Relaxed point defects in MgHg2CdSe4 (I-42m)

Each is one defect in a periodic cell, named by the atoms that it adds and removes. Nearby atoms may have rearranged, and its site needn't be the most stable one. Unless it was free, the lattice is the bulk crystal's, which may come from another functional.

One interstitial N atom (Cd6Hg12Mg6NSe24, charge -3), relaxed in r2SCAN+rVV10:
49
Lattice="3.0485 -9.1456 -6.0374 3.0485 9.1456 -6.0374 9.1456 -3.0485 6.0374" pbc="T T T"
Hg 5.823 -3.192 -9.106
Hg 9.006 -0.194 -9.033
Hg 5.979 2.959 -8.923
Se 7.431 -1.713 -7.551
Se 4.31 1.796 -7.263
Se 4.579 -4.568 -6.92
Mg 9.132 -3.1 -6.176
Cd 5.924 0.023 -6.156
Mg 9.061 3.028 -6.065
Cd 6.281 -6.127 -5.808
Mg 2.994 -3.03 -5.845
Se 10.613 -1.622 -4.708
Se 7.589 1.476 -4.686
Se 13.77 -4.062 -4.649
Se 4.829 4.531 -4.578
Se 4.566 -7.638 -4.479
Se 7.879 -4.527 -4.48
Se 4.458 -1.439 -4.501
Hg 6.147 -3.006 -3.261
Hg 9.165 -0.051 -3.17
Hg 2.885 0.137 -2.952
Hg 6.321 3.129 -2.98
Hg 12.076 3.061 -2.974
Hg 9.184 -6.322 -2.864
Hg 12.268 -2.863 -2.916
Hg 9.207 6.156 -2.892
Se 10.862 -10.427 -1.69
Se 4.692 -4.595 -1.605
Se 10.55 1.484 -1.58
Se 10.778 -4.695 -1.504
Se 7.562 -1.498 -1.524
Se 4.583 1.555 -1.524
Se 7.471 -7.703 -1.409
Se 1.438 -1.49 -1.405
Se 7.789 4.557 -1.33
Mg 12.225 -11.933 -0.12
Cd 9.079 -3.192 -0.149
Cd 3.149 -3.079 -0.081
Mg 5.978 -0.043 -0.122
Cd 9.202 -9.201 -0.03
Cd 9.39 2.956 0.429
Mg 11.782 0.467 0.517
Se 10.604 -1.703 1.317
Se 7.295 1.503 1.296
Se 7.49 -4.618 1.415
Se 10.608 -7.601 1.541
Se 4.614 -1.509 1.46
N 10.681 1.684 1.702
Hg 9.409 0.394 2.914

One interstitial N atom (Cd6Hg12Mg6NSe24, charge -1), relaxed in r2SCAN+rVV10:
49
Lattice="3.0485 -9.1456 -6.0374 3.0485 9.1456 -6.0374 9.1456 -3.0485 6.0374" pbc="T T T"
Se 7.145 1.052 -9.951
Hg 6.134 -2.84 -9.13
Hg 6.318 3.165 -8.701
Se 4.577 -4.406 -7.583
Se 7.702 -1.612 -7.396
Se 4.471 1.558 -7.363
Cd 5.885 -6.242 -6.135
Mg 9.057 -3.209 -5.987
Cd 6.055 -0.078 -6.028
Cd 12.271 -0.141 -5.872
Cd 6.023 6.234 -5.919
N 4.433 -7.7 -5.642
Se 13.805 -4.453 -4.776
Se 7.518 -4.73 -4.601
Se 10.581 -1.681 -4.559
Se 4.487 -1.607 -4.566
Se 7.679 1.517 -4.633
Se 4.497 4.555 -4.586
Hg 9.234 -6.056 -3.05
Hg 6.149 -3.047 -3.086
Hg 12.357 -3.045 -3.055
Hg 6.125 3.044 -3.11
Hg 3.068 0.011 -2.965
Hg 9.159 -0.026 -3.025
Hg 6.249 -8.861 -2.712
Se 10.583 -10.678 -1.588
Se 1.478 -1.594 -1.578
Se 10.757 -4.568 -1.467
Se 4.661 1.522 -1.509
Se 10.709 1.472 -1.483
Se 7.559 4.607 -1.499
Se 7.592 -1.506 -1.449
Se 7.854 -7.475 -1.215
Se 4.727 -4.388 -1.223
Cd 9.165 3.079 -0.055
Mg 12.165 -6.145 -0.017
Cd 9.165 -3.06 0.025
Mg 6.082 0.006 -0.035
Mg 6.147 -6.074 0.059
Mg 12.11 -0.013 0.067
Se 7.597 1.511 1.382
Se 10.865 -7.729 1.518
Se 7.603 -4.589 1.522
Se 10.645 -1.48 1.539
Se 4.513 -1.296 1.502
Hg 9.198 -6.235 2.894
Hg 5.956 -2.992 2.905
Hg 9.116 0.101 3.097
Mg 9.245 -2.917 5.715

One interstitial N atom (Cd6Hg12Mg6NSe24, charge +1, atomic moments summing to 1.3 μB), loosely relaxed in r2SCAN+rVV10:
49
Lattice="3.0485 -9.1456 -6.0374 3.0485 9.1456 -6.0374 9.1456 -3.0485 6.0374" pbc="T T T"
Hg 6.103 -2.99 -9.16
Hg 9.545 -0.349 -8.629
Hg 5.757 3.433 -8.633
Se 4.524 -4.475 -7.589
Se 7.624 -1.636 -7.407
Se 4.448 1.525 -7.414
Cd 6.027 -6.129 -6.234
Mg 9.079 -3.166 -5.957
Cd 6.104 0.02 -5.988
Mg 9.122 3.027 -6.012
Cd 6.068 6.145 -5.97
Cd 12.18 -0.074 -5.949
N 4.528 -7.638 -5.454
Se 13.893 -4.388 -4.693
Se 7.535 -4.685 -4.598
Se 4.533 -1.589 -4.627
Se 10.564 -1.606 -4.561
Se 7.666 1.554 -4.553
Se 4.548 4.52 -4.578
Se 4.343 -7.857 -3.744
Hg 9.202 -6.095 -3.068
Hg 12.23 -3.08 -3.107
Hg 6.129 -3.028 -3.086
Hg 3.064 -0.037 -3.068
Hg 9.165 6.039 -3.053
Hg 9.145 -0.005 -2.963
Hg 6.12 3.06 -2.989
Se 10.642 -10.654 -1.519
Se 10.724 -4.594 -1.5
Se 1.518 -1.534 -1.516
Se 7.561 -1.505 -1.456
Se 4.614 1.452 -1.508
Se 10.727 1.496 -1.456
Se 7.685 -7.532 -1.374
Se 4.66 -4.515 -1.379
Se 7.587 4.637 -1.444
Mg 0.126 0.147 -0.235
Mg 12.193 -6.098 -0.051
Cd 9.174 -3.037 -0.038
Mg 6.13 0.05 -0.02
Cd 9.241 3.144 -0.022
Mg 12.132 0.001 0.066
Se 10.718 -7.592 1.429
Se 7.597 -4.608 1.405
Se 4.649 -1.455 1.442
Se 7.635 1.559 1.374
Se 10.667 -1.502 1.489
Hg 9.108 -6.094 2.975
Hg 9.093 0.042 2.985

One interstitial N atom (Cd6Hg12Mg6NSe24, charge +3), loosely relaxed in r2SCAN+rVV10:
49
Lattice="3.0485 -9.1456 -6.0374 3.0485 9.1456 -6.0374 9.1456 -3.0485 6.0374" pbc="T T T"
Hg 6.235 -2.994 -9.211
Hg 9.066 -0.062 -9.142
Hg 6.201 2.979 -8.932
Se 4.723 -4.4 -7.465
Se 7.642 -1.551 -7.513
Se 4.528 1.531 -7.513
Mg 9.169 -3.003 -6.109
Cd 6.099 0.003 -6.075
Mg 9.152 2.959 -6.11
Cd 6.083 -6.151 -6.022
Cd 12.124 0.006 -6.005
Mg 3.197 2.985 -5.984
Se 7.733 -4.583 -4.7
Se 4.458 -1.521 -4.656
Se 4.505 -7.654 -4.619
Se 10.589 -1.559 -4.582
Se 7.687 1.508 -4.628
Se 4.615 4.512 -4.6
Se 13.8 -4.452 -4.528
Hg 6.058 -3.117 -3.267
Hg 12.149 -2.983 -3.052
Hg 6.205 3.003 -3.103
Hg 8.975 -0.157 -3.049
Hg 8.849 -5.74 -2.693
Hg 3.438 -0.333 -2.596
Hg 12.152 -9.088 -2.292
Se 7.555 4.69 -1.577
Se 7.58 -7.665 -1.543
Se 4.701 -4.603 -1.508
Se 7.431 -1.64 -1.539
Se 10.53 -10.817 -1.439
Se 10.769 -4.589 -1.424
Se 1.434 -1.54 -1.435
Se 4.713 1.561 -1.429
Se 10.272 1.152 -0.989
Cd 3.099 -3.132 -0.055
Cd 9.071 -3.079 -0.069
Mg 12.165 -12.161 -0.016
Mg 12.181 -6.178 0.001
Mg 6.193 0 -0.032
Cd 9.113 3.427 0.004
N 9.195 0.131 0.254
Se 4.563 -1.417 1.318
Se 10.281 -1.09 1.304
Se 8.047 1.269 1.327
Se 7.522 -4.644 1.413
Se 10.767 -7.722 1.458
Hg 9.485 -5.812 2.586
Hg 5.986 -2.985 2.811

One interstitial N atom (Cd6Hg12Mg6NSe24, charge -2, atomic moments summing to 0.7 μB), loosely relaxed in r2SCAN+rVV10:
49
Lattice="3.0485 -9.1456 -6.0374 3.0485 9.1456 -6.0374 9.1456 -3.0485 6.0374" pbc="T T T"
Hg 5.862 -3.202 -9.194
Hg 9.027 -0.118 -9.017
Hg 5.984 2.98 -8.922
Se 7.467 -1.663 -7.553
Se 4.341 1.775 -7.275
Se 4.574 -4.52 -7.198
Mg 9.125 -3.055 -6.142
Cd 5.954 0.011 -6.13
Mg 3.024 -3.004 -5.952
Mg 9.06 3.039 -6.036
Cd 6.205 -6.068 -5.89
Se 10.608 -1.559 -4.689
Se 7.558 1.522 -4.648
Se 4.553 -7.588 -4.499
Se 7.784 -4.493 -4.514
Se 13.782 -4.15 -4.549
Se 4.494 -1.504 -4.522
Se 4.768 4.514 -4.471
Hg 6.111 -3.028 -3.111
Hg 9.118 -0.013 -3.14
Hg 12.15 3.065 -3.034
Hg 9.126 -6.232 -2.925
Hg 12.199 -2.839 -2.923
Hg 2.949 0.023 -2.931
Hg 6.295 3.083 -2.866
Hg 9.21 6.154 -2.871
Se 10.866 -10.465 -1.643
Se 10.621 1.488 -1.593
Se 10.742 -4.658 -1.525
Se 4.619 -4.58 -1.506
Se 7.575 -1.484 -1.484
Se 4.566 1.524 -1.476
Se 7.486 -7.645 -1.411
Se 1.423 -1.506 -1.372
Se 7.777 4.581 -1.297
Mg 12.207 -11.978 -0.064
Cd 9.067 -3.193 -0.108
Mg 5.998 -0.041 -0.067
Cd 9.202 -9.163 -0.048
Cd 3.086 -3.048 0.026
Cd 9.393 2.96 0.339
Mg 11.871 0.335 0.405
Se 10.67 -1.772 1.344
Se 7.337 1.531 1.324
Se 7.488 -4.617 1.448
Se 10.686 -7.591 1.486
Se 4.615 -1.496 1.506
N 10.713 1.586 1.548
Hg 9.372 0.257 2.752

One interstitial N atom (Cd6Hg12Mg6NSe24, atomic moments summing to 0.7 μB), loosely relaxed in r2SCAN+rVV10:
49
Lattice="3.0485 -9.1456 -6.0374 3.0485 9.1456 -6.0374 9.1456 -3.0485 6.0374" pbc="T T T"
Se 7.165 1.045 -9.839
Hg 6.107 -2.921 -9.148
Hg 9.413 0.072 -8.681
Hg 6.091 3.279 -8.648
Se 4.573 -4.459 -7.567
Se 7.675 -1.604 -7.439
Se 4.466 1.543 -7.414
Cd 5.946 -6.226 -6.131
Mg 9.075 -3.171 -6.008
Cd 6.084 -0.033 -6.028
Mg 9.172 3.063 -5.971
Cd 12.242 -0.113 -5.903
Cd 6.044 6.202 -5.942
N 4.457 -7.682 -5.525
Se 13.791 -4.492 -4.759
Se 7.541 -4.695 -4.619
Se 4.517 -1.595 -4.602
Se 10.574 -1.648 -4.568
Se 7.668 1.531 -4.603
Se 4.516 4.541 -4.599
Hg 9.237 -6.029 -3.071
Hg 12.3 -3.081 -3.097
Hg 6.164 -3.029 -3.099
Hg 6.109 3.051 -3.07
Hg 3.071 -0.009 -3.029
Hg 9.149 -0.025 -3.006
Se 10.631 -10.657 -1.552
Se 10.757 -4.573 -1.466
Se 1.497 -1.538 -1.533
Se 4.632 1.493 -1.509
Se 10.716 1.479 -1.492
Se 7.563 4.622 -1.5
Se 7.58 -1.505 -1.447
Se 7.816 -7.457 -1.259
Se 4.725 -4.428 -1.285
Cd 9.153 3.068 -0.073
Mg 12.19 -6.136 -0.029
Cd 9.167 -3.049 0.007
Mg 6.084 0.015 -0.032
Mg 12.128 0.001 0.039
Se 7.591 1.517 1.383
Se 10.822 -7.683 1.499
Se 7.607 -4.584 1.495
Se 10.67 -1.48 1.5
Se 4.546 -1.34 1.498
Hg 9.181 -6.169 2.939
Hg 6.021 -3.012 2.946
Hg 9.126 0.089 3.027
Mg 9.218 -2.931 5.809

One interstitial N atom (Cd6Hg12Mg6NSe24, charge +2, atomic moments summing to 0.6 μB), relaxed in r2SCAN+rVV10:
49
Lattice="3.0485 -9.1456 -6.0374 3.0485 9.1456 -6.0374 9.1456 -3.0485 6.0374" pbc="T T T"
Se 7.32 1.226 -9.559
Hg 6.078 -3.054 -9.14
Hg 9.701 -0.363 -8.675
Hg 5.73 3.608 -8.713
Se 4.528 -4.544 -7.547
Se 7.648 -1.57 -7.505
Se 4.518 1.561 -7.532
Cd 5.978 -6.198 -6.129
Mg 9.064 -3.124 -5.997
Cd 12.214 -0.087 -5.989
Cd 6.121 0.048 -6.016
Mg 3.043 3.046 -6.012
Mg 9.112 3.021 -5.996
Cd 6.042 6.119 -5.961
N 4.449 -7.713 -5.196
Se 13.87 -4.428 -4.658
Se 4.556 -1.567 -4.656
Se 7.535 -4.664 -4.622
Se 10.566 -1.578 -4.604
Se 4.558 4.49 -4.551
Se 7.64 1.573 -4.532
Hg 9.204 -6.067 -3.095
Hg 12.177 -3.077 -3.127
Hg 6.133 -3.017 -3.099
Hg 3.051 -0.055 -3.103
Hg 9.148 0.002 -2.986
Hg 12.1 3.091 -3.008
Hg 9.2 6.017 -2.994
Hg 6.089 3.024 -2.913
Se 10.716 -10.647 -1.535
Se 10.72 -4.584 -1.514
Se 1.525 -1.517 -1.499
Se 7.578 -1.502 -1.484
Se 4.545 1.426 -1.467
Se 7.695 -7.513 -1.385
Se 4.666 -4.512 -1.395
Se 10.721 1.483 -1.45
Se 7.579 4.636 -1.439
Mg 0.102 0.108 -0.176
Mg 12.217 -6.071 -0.081
Cd 9.169 -3.03 -0.051
Mg 6.137 0.034 -0.048
Cd 9.227 3.134 -0.019
Se 10.653 -7.506 1.38
Se 7.598 -4.593 1.4
Se 4.696 -1.52 1.412
Se 10.705 -1.503 1.436
Se 7.62 1.548 1.366
Hg 9.136 0.053 2.916
